Relaxed surfaces of Sn3Ga16Zn5As24 (P2)

Miller indices refer to the conventional cell with roughly a = 8.1 Å, b = 5.7 Å, c = 24.2 Å, beta = 89.8°. A slab's termination, or an adsorbate's site, needn't be the most stable one. Unless it was free, the lattice is the bulk crystal's, which may come from another functional.

A (001) slab (24 As, 16 Ga, 3 Sn and 5 Zn atoms), relaxed in r2SCAN with the first 24 atoms held:
48
Lattice="5.7061 0 0 0 8.0822 0 0 0 36.6278" pbc="T T F"
As 1.362 3.994 5.702
As 1.261 8.067 5.79
Ga 2.46 1.957 6.434
Zn 2.453 6.053 6.365
Sn 0.035 4.041 7.934
Ga 0.065 8.054 7.907
As 4.206 6.149 8.018
As 4.247 1.908 8.075
As 1.475 0.011 9.975
Zn 2.85 2.013 10.061
Ga 2.841 6.055 10.067
As 1.473 4.015 10.156
Sn 5.703 0 12.121
As 4.18 2.106 12.104
Ga 5.693 4.041 12.121
As 4.18 5.976 12.138
As 1.473 4.067 14.086
Ga 2.841 2.027 14.175
Zn 2.85 6.069 14.181
As 1.475 8.072 14.267
As 4.175 1.945 16.241
Sn 5.698 4.055 16.238
As 4.182 6.17 16.216
Ga 0.002 0.019 16.252
As 1.409 0.041 18.253
Zn 2.858 1.997 18.304
Ga 2.828 6.128 18.289
As 1.512 4.042 18.351
Ga 0.022 0.033 20.282
As 4.302 2.036 20.255
Ga 5.687 4.061 20.284
As 4.287 6.097 20.271
As 1.459 4.065 22.24
As 1.468 0.027 22.25
Ga 2.895 2.038 22.279
Ga 2.871 6.093 22.299
Zn 0.043 0.029 24.241
Ga 0.004 4.063 24.228
As 4.322 2.029 24.26
As 4.328 6.103 24.256
As 1.547 0.025 26.181
As 1.517 4.067 26.2
Ga 2.949 2.043 26.327
Ga 2.952 6.089 26.321
Ga 5.428 0.024 27.748
Ga 5.389 4.067 27.775
As 4.243 2.039 28.432
As 4.239 6.093 28.431

A (001) slab with H added as an adsorbate (48 As, 32 Ga, 1 H, 6 Sn and 10 Zn atoms), relaxed in r2SCAN with the first 48 atoms held:
97
Lattice="5.7061 8.0822 0 -5.7061 8.0822 0 0 0 36.6278" pbc="T T F"
As -1.505 6.096 5.704
As 4.201 6.096 5.704
As -1.503 10.124 5.703
As 4.203 10.124 5.703
Ga -0.352 4.07 6.349
Ga -0.352 12.152 6.349
Ga -0.314 8.109 6.381
Ga 5.392 8.109 6.381
Ga -2.786 6.093 7.818
Ga 2.92 6.093 7.818
Ga -2.79 10.127 7.813
Ga 2.916 10.127 7.813
As 1.483 4.07 7.923
As -4.196 8.109 7.947
As 1.51 8.109 7.947
As 1.483 12.152 7.923
Zn 0.002 0.027 9.882
As -1.416 2.029 9.878
Ga -0.041 4.068 9.882
As -1.416 6.108 9.887
As 4.29 6.108 9.887
Zn 0.002 8.109 9.882
As -1.416 10.111 9.878
Ga -0.041 12.151 9.882
As 1.428 4.065 11.867
Ga -2.865 6.096 11.858
Ga 2.841 6.096 11.858
As -4.265 8.112 11.861
As 1.441 8.112 11.861
Ga -2.837 10.121 11.876
Ga 2.869 10.121 11.876
As 1.428 12.148 11.867
Ga -0.029 4.063 13.847
Ga -0.029 12.146 13.847
Ga 0.01 0.034 13.851
As -1.411 2.039 13.875
As -1.428 6.098 13.859
As 4.279 6.098 13.859
Ga 0.01 8.116 13.851
As -1.411 10.121 13.875
As 1.508 4.044 15.775
Ga -2.886 6.126 15.845
Ga 2.82 6.126 15.845
Zn -2.858 10.082 15.829
Zn 2.848 10.082 15.829
As 1.508 12.126 15.775
As -4.299 8.124 15.873
As 1.407 8.124 15.873
Ga 0.006 0.017 17.877
Sn -0.005 4.055 17.893
As -1.525 6.168 17.913
As 4.184 6.169 17.91
Ga -0.001 8.1 17.87
As -1.532 10.028 17.887
As 4.179 10.026 17.882
Sn -0.005 12.136 17.893
Zn -2.857 6.066 19.946
Zn 2.851 6.068 19.938
As -4.228 8.072 19.866
As 1.478 8.072 19.851
Ga 2.847 10.11 19.942
As 1.474 4.067 20.05
Ga -2.861 10.111 19.952
As 1.474 12.145 20.05
Ga -0.004 4.042 22.022
As -1.525 5.971 21.99
As 4.193 5.977 21.974
Sn -5.694 8.081 22.022
Sn -0.005 8.078 21.989
As -1.524 10.187 22.025
As 4.193 10.187 22.006
Ga -0.007 12.121 22.021
As 1.475 4.016 23.999
Ga 2.862 6.038 24.032
Zn 2.845 10.108 24.019
As 1.463 12.104 24.004
Ga -2.854 6.051 24.061
As 1.492 8.084 24.122
Zn -2.859 10.086 24.058
As -4.236 8.082 24.187
As 4.264 10.005 26.018
As -1.524 6.133 26.148
As 4.209 6.14 26.108
Ga -0.012 8.052 26.067
As -1.495 10 26.097
Sn 0.042 4.055 26.198
Ga -5.643 8.049 26.247
Sn 0.027 12.114 26.205
Ga -3.289 10.008 27.746
Ga 2.556 10.244 27.682
Zn 2.534 5.83 27.791
Zn -3.289 6.083 27.801
As 1.531 8.06 28.02
As -4.505 8.062 28.401
As 1.29 3.94 28.502
As 1.32 12.109 28.492
H 0.519 8.26 29.12

A (001) slab with H added as an adsorbate (48 As, 32 Ga, 1 H, 6 Sn and 10 Zn atoms), relaxed in r2SCAN with the first 48 atoms held:
97
Lattice="5.7061 8.0822 0 -5.7061 8.0822 0 0 0 36.6278" pbc="T T F"
As 1.362 3.994 5.702
As 1.362 12.076 5.702
As -4.445 8.067 5.79
As 1.261 8.067 5.79
Zn -3.253 6.053 6.365
Zn 2.453 6.053 6.365
Ga -3.246 10.039 6.434
Ga 2.46 10.039 6.434
Sn 0.035 4.041 7.934
Ga -5.641 8.054 7.907
Ga 0.065 8.054 7.907
Sn 0.035 12.124 7.934
As -1.5 6.149 8.018
As 4.206 6.149 8.018
As -1.459 9.99 8.075
As 4.247 9.99 8.075
As -4.231 8.093 9.975
As 1.475 8.093 9.975
Ga -2.865 6.055 10.067
Ga 2.841 6.055 10.067
Zn -2.856 10.095 10.061
Zn 2.85 10.095 10.061
As 1.473 4.015 10.156
As 1.473 12.098 10.156
Ga -0.013 4.041 12.121
As -1.526 5.976 12.138
As 4.18 5.976 12.138
Sn -0.003 8.082 12.121
Sn 5.703 8.082 12.121
As -1.526 10.188 12.104
As 4.18 10.188 12.104
Ga -0.013 12.123 12.121
As 1.473 4.067 14.086
As 1.473 12.149 14.086
Zn -2.856 6.069 14.181
Zn 2.85 6.069 14.181
Ga -2.865 10.11 14.175
Ga 2.841 10.11 14.175
As -4.231 8.072 14.267
As 1.475 8.072 14.267
Sn -0.008 4.055 16.238
As -1.524 6.17 16.216
As 4.182 6.17 16.216
As -1.531 10.027 16.241
As 4.175 10.027 16.241
Sn -0.008 12.137 16.238
Ga 0.002 0.019 16.252
Ga 0.002 8.101 16.252
Ga -2.881 6.129 18.289
Ga 2.825 6.128 18.289
As -4.304 8.123 18.256
As 1.405 8.124 18.253
Zn -2.856 10.08 18.299
Zn 2.856 10.079 18.306
As 1.509 12.125 18.35
As 1.505 4.044 18.353
As -1.412 10.119 20.247
Ga 0.017 0.033 20.284
As -1.413 2.037 20.262
Ga -0.03 4.062 20.285
As -1.429 6.1 20.278
As 4.277 6.096 20.277
Ga 0.02 8.116 20.279
Ga -0.027 12.143 20.278
Ga -2.831 10.117 22.249
As 1.446 12.145 22.242
As 1.436 4.064 22.253
Ga -2.857 6.101 22.294
Ga 2.85 6.094 22.292
As -4.264 8.111 22.267
As 1.453 8.111 22.257
Ga 2.886 10.116 22.276
Zn 0.011 0.032 24.245
Ga -0.04 4.064 24.225
Zn 0.019 8.105 24.22
As -1.403 10.108 24.237
Ga -0.034 12.15 24.201
As -1.418 2.03 24.285
As -1.403 6.11 24.263
As 4.306 6.101 24.261
As 1.453 4.085 26.232
As -4.219 8.091 26.231
As 1.538 8.097 26.182
Ga -2.882 10.13 26.174
As 1.494 12.16 26.19
Ga -2.776 6.097 26.297
Ga 2.936 6.073 26.295
Ga 2.93 10.132 26.341
Ga -0.363 4.041 27.818
Ga -0.203 7.882 27.77
Ga 5.379 8.137 27.792
Ga -0.251 12.368 27.8
As -1.251 10.123 28.088
As -1.562 6.048 28.491
As 4.139 6.143 28.495
As 4.166 10.124 28.49
H -2.144 10.111 29.302

A (001) slab with O added as an adsorbate (48 As, 32 Ga, 1 O, 6 Sn and 10 Zn atoms), relaxed in r2SCAN with the first 48 atoms held:
97
Lattice="5.7061 8.0822 0 -5.7061 8.0822 0 0 0 36.6278" pbc="T T F"
As -1.505 6.096 5.704
As 4.201 6.096 5.704
As -1.503 10.124 5.703
As 4.203 10.124 5.703
Ga -0.352 4.07 6.349
Ga -0.352 12.152 6.349
Ga -0.314 8.109 6.381
Ga 5.392 8.109 6.381
Ga -2.786 6.093 7.818
Ga 2.92 6.093 7.818
Ga -2.79 10.127 7.813
Ga 2.916 10.127 7.813
As 1.483 4.07 7.923
As -4.196 8.109 7.947
As 1.51 8.109 7.947
As 1.483 12.152 7.923
Zn 0.002 0.027 9.882
As -1.416 2.029 9.878
Ga -0.041 4.068 9.882
As -1.416 6.108 9.887
As 4.29 6.108 9.887
Zn 0.002 8.109 9.882
As -1.416 10.111 9.878
Ga -0.041 12.151 9.882
As 1.428 4.065 11.867
Ga -2.865 6.096 11.858
Ga 2.841 6.096 11.858
As -4.265 8.112 11.861
As 1.441 8.112 11.861
Ga -2.837 10.121 11.876
Ga 2.869 10.121 11.876
As 1.428 12.148 11.867
Ga -0.029 4.063 13.847
Ga -0.029 12.146 13.847
Ga 0.01 0.034 13.851
As -1.411 2.039 13.875
As -1.428 6.098 13.859
As 4.279 6.098 13.859
Ga 0.01 8.116 13.851
As -1.411 10.121 13.875
As 1.508 4.044 15.775
Ga -2.886 6.126 15.845
Ga 2.82 6.126 15.845
Zn -2.858 10.082 15.829
Zn 2.848 10.082 15.829
As 1.508 12.126 15.775
As -4.299 8.124 15.873
As 1.407 8.124 15.873
Ga 0.012 0.017 17.885
Sn 0.002 4.057 17.901
As -1.524 6.168 17.909
As 4.184 6.171 17.908
Ga -0.002 8.102 17.871
As -1.539 10.026 17.895
As 4.188 10.027 17.873
Sn -0.01 12.134 17.888
As 1.479 8.077 19.843
Zn -2.856 6.067 19.943
Zn 2.852 6.073 19.942
As -4.227 8.073 19.876
Ga 2.85 10.11 19.928
Ga -2.854 10.111 19.976
As 1.475 12.142 20.031
As 1.478 4.068 20.058
Ga 0.002 4.046 22.043
As -1.507 5.987 21.966
As 4.203 5.964 21.963
Sn -5.695 8.079 22.042
Sn 0.013 8.087 21.998
As 4.199 10.189 21.98
Ga 0.007 12.118 22.011
As -1.528 10.188 22.062
As 1.523 12.136 23.94
As 1.432 4.019 24.045
Ga 2.879 6.005 24.031
Ga -2.823 6.097 24.037
Zn 2.857 10.103 23.999
As 1.538 8.059 24.1
Zn -2.907 10.094 24.099
As -4.268 8.081 24.223
As -1.303 9.976 25.959
As 4.214 9.992 26.006
As 4.165 6.083 26.114
As -1.526 6.22 26.113
Sn -0.063 4.074 26.241
Ga 0.178 8.025 26.162
Sn 0.134 12.153 26.163
Ga -0.035 16.107 26.273
O -1.929 9.996 27.611
Ga 2.462 10.052 27.684
Zn 2.43 5.942 27.792
Zn -3.28 6.177 27.784
Ga -3.676 10.021 28.111
As 1.316 8.046 28.302
As 1.417 12.109 28.412
As -4.768 7.938 28.487
As 1.063 4.103 28.567

A (001) slab with O added as an adsorbate (48 As, 32 Ga, 1 O, 6 Sn and 10 Zn atoms), relaxed in r2SCAN with the first 48 atoms held:
97
Lattice="5.7061 8.0822 0 -5.7061 8.0822 0 0 0 36.6278" pbc="T T F"
As -1.505 6.096 5.704
As 4.201 6.096 5.704
As -1.503 10.124 5.703
As 4.203 10.124 5.703
Ga -0.352 4.07 6.349
Ga -0.352 12.152 6.349
Ga -0.314 8.109 6.381
Ga 5.392 8.109 6.381
Ga -2.786 6.093 7.818
Ga 2.92 6.093 7.818
Ga -2.79 10.127 7.813
Ga 2.916 10.127 7.813
As 1.483 4.07 7.923
As -4.196 8.109 7.947
As 1.51 8.109 7.947
As 1.483 12.152 7.923
Zn 0.002 0.027 9.882
As -1.416 2.029 9.878
Ga -0.041 4.068 9.882
As -1.416 6.108 9.887
As 4.29 6.108 9.887
Zn 0.002 8.109 9.882
As -1.416 10.111 9.878
Ga -0.041 12.151 9.882
As 1.428 4.065 11.867
Ga -2.865 6.096 11.858
Ga 2.841 6.096 11.858
As -4.265 8.112 11.861
As 1.441 8.112 11.861
Ga -2.837 10.121 11.876
Ga 2.869 10.121 11.876
As 1.428 12.148 11.867
Ga -0.029 4.063 13.847
Ga -0.029 12.146 13.847
Ga 0.01 0.034 13.851
As -1.411 2.039 13.875
As -1.428 6.098 13.859
As 4.279 6.098 13.859
Ga 0.01 8.116 13.851
As -1.411 10.121 13.875
As 1.508 4.044 15.775
Ga -2.886 6.126 15.845
Ga 2.82 6.126 15.845
Zn -2.858 10.082 15.829
Zn 2.848 10.082 15.829
As 1.508 12.126 15.775
As -4.299 8.124 15.873
As 1.407 8.124 15.873
Ga 0.005 0.024 17.878
Sn -0.004 4.058 17.896
As -1.523 6.173 17.91
As 4.186 6.172 17.904
Ga 0.006 8.104 17.88
As -1.526 10.033 17.881
As 4.177 10.031 17.884
Sn 0.001 12.141 17.9
Zn -2.85 6.078 19.948
Zn 2.854 6.075 19.935
As -4.224 8.082 19.857
As 1.477 8.078 19.864
Ga -2.855 10.12 19.948
As 1.475 4.073 20.047
Ga 2.852 10.114 19.956
As 1.483 12.154 20.052
Ga -0.003 4.053 22.028
As -1.517 5.985 21.984
As 4.204 5.983 21.955
Sn -5.688 8.09 22.017
Sn 0.012 8.091 22.028
As -1.507 10.202 22.006
As 4.193 10.197 22.02
Ga 0.015 12.135 22.04
As 1.479 4.034 23.988
Ga 2.855 6.063 24.002
Zn -2.848 10.115 24.033
As 1.45 12.115 24.04
Ga -2.825 6.042 24.072
Zn 2.869 10.134 24.069
As -4.2 8.092 24.15
As 1.502 8.111 24.159
As -1.478 9.974 26.048
As -1.437 6.132 26.116
As 4.178 6.169 26.052
As 4.28 10.027 26.071
Ga -5.657 8.038 26.164
Ga 0.092 8.068 26.214
Sn 0.143 4.033 26.273
Sn -0.015 12.139 26.258
Zn -3.221 6.016 27.705
Ga -3.257 9.812 27.679
Ga 2.46 10.099 27.68
Zn 2.704 6.446 27.936
As -4.538 7.931 28.323
As 1.192 8.198 28.381
As 1.36 12.105 28.461
As 1.381 3.723 28.71
O 2.701 4.821 28.883

A (001) slab (48 As, 32 Ga, 6 Sn and 10 Zn atoms), relaxed in r2SCAN with the first 48 atoms held:
96
Lattice="5.7061 8.0822 0 -5.7061 8.0822 0 0 0 36.6278" pbc="T T F"
As -1.505 6.096 5.704
As 4.201 6.096 5.704
As -1.503 10.124 5.703
As 4.203 10.124 5.703
Ga -0.352 4.07 6.349
Ga -0.352 12.152 6.349
Ga -0.314 8.109 6.381
Ga 5.392 8.109 6.381
Ga -2.786 6.093 7.818
Ga 2.92 6.093 7.818
Ga -2.79 10.127 7.813
Ga 2.916 10.127 7.813
As 1.483 4.07 7.923
As -4.196 8.109 7.947
As 1.51 8.109 7.947
As 1.483 12.152 7.923
Zn 0.002 0.027 9.882
As -1.416 2.029 9.878
Ga -0.041 4.068 9.882
As -1.416 6.108 9.887
As 4.29 6.108 9.887
Zn 0.002 8.109 9.882
As -1.416 10.111 9.878
Ga -0.041 12.151 9.882
As 1.428 4.065 11.867
Ga -2.865 6.096 11.858
Ga 2.841 6.096 11.858
As -4.265 8.112 11.861
As 1.441 8.112 11.861
Ga -2.837 10.121 11.876
Ga 2.869 10.121 11.876
As 1.428 12.148 11.867
Ga -0.029 4.063 13.847
Ga -0.029 12.146 13.847
Ga 0.01 0.034 13.851
As -1.411 2.039 13.875
As -1.428 6.098 13.859
As 4.279 6.098 13.859
Ga 0.01 8.116 13.851
As -1.411 10.121 13.875
As 1.508 4.044 15.775
Ga -2.886 6.126 15.845
Ga 2.82 6.126 15.845
Zn -2.858 10.082 15.829
Zn 2.848 10.082 15.829
As 1.508 12.126 15.775
As -4.299 8.124 15.873
As 1.407 8.124 15.873
Ga 0.005 0.018 17.879
Sn -0.003 4.055 17.895
As -1.523 6.169 17.909
As 4.183 6.169 17.909
Ga 0.005 8.1 17.879
As -1.527 10.027 17.881
As 4.178 10.027 17.881
Sn -0.003 12.137 17.895
Zn -2.851 6.069 19.946
Zn 2.854 6.069 19.947
As -4.227 8.072 19.859
As 1.479 8.072 19.86
Ga -2.857 10.109 19.949
Ga 2.849 10.109 19.949
As 1.477 4.065 20.045
As 1.477 12.148 20.045
Ga 0.007 4.042 22.031
As -1.51 5.975 21.974
As 4.196 5.975 21.976
Sn -5.692 8.08 22.023
Sn 0.014 8.08 22.024
As -1.512 10.188 22.007
As 4.195 10.188 22.007
Ga 0.006 12.125 22.03
As 1.479 4.02 23.998
Zn -2.845 10.096 24.044
Zn 2.861 10.097 24.043
As 1.479 12.103 23.997
Ga -2.834 6.05 24.051
Ga 2.871 6.05 24.052
As -4.217 8.084 24.163
As 1.489 8.085 24.165
As -1.453 9.989 26.043
As 4.253 9.989 26.042
As -1.49 6.149 26.112
As 4.214 6.149 26.114
Sn 0.039 4.039 26.214
Ga -5.635 8.055 26.229
Ga 0.072 8.056 26.232
Sn 0.039 12.122 26.214
Ga -3.238 10.039 27.692
Ga 2.469 10.038 27.692
Zn -3.247 6.055 27.762
Zn 2.456 6.055 27.762
As -4.435 8.069 28.341
As 1.27 8.07 28.346
As 1.382 3.993 28.437
As 1.382 12.075 28.435
